Relaxed structures from a DFT study of the gas-phase protolysis HfCl4 + CH3OH → Hf(CH3O)Cl3 + HCl

They can include metastable forms and fragments. Learned potentials proposed many of the starting structures.

A free molecule (1 C, 3 Cl, 3 H, 1 Hf and 1 O atoms, singlet), relaxed in ωB97X-D3(BJ):
9
pbc="F F F"
Hf 0.062 -0.548 1.439
C -0.07 0.618 -1.624
H 0.947 0.68 -2.042
H -0.521 1.623 -1.621
H -0.68 -0.049 -2.252
O -0.015 0.118 -0.311
Cl -1.179 -2.529 1.541
Cl 2.299 -0.963 1.983
Cl -0.843 1.051 2.888

The reactants' complex (1 C, 4 Cl, 4 H, 1 Hf and 1 O atoms, singlet), relaxed in ωB97X-D3(BJ):
11
pbc="F F F"
Hf 0.428 0.111 1.543
Cl -0.233 2.255 0.864
Cl -1.278 -1.39 2.213
Cl 1.238 0.605 3.675
Cl 2.428 -0.595 0.54
C -0.243 0.021 -1.761
H -0.499 -0.709 -2.542
H -0.83 0.944 -1.874
H 0.827 0.252 -1.811
O -0.475 -0.561 -0.464
H -1.363 -0.932 -0.384
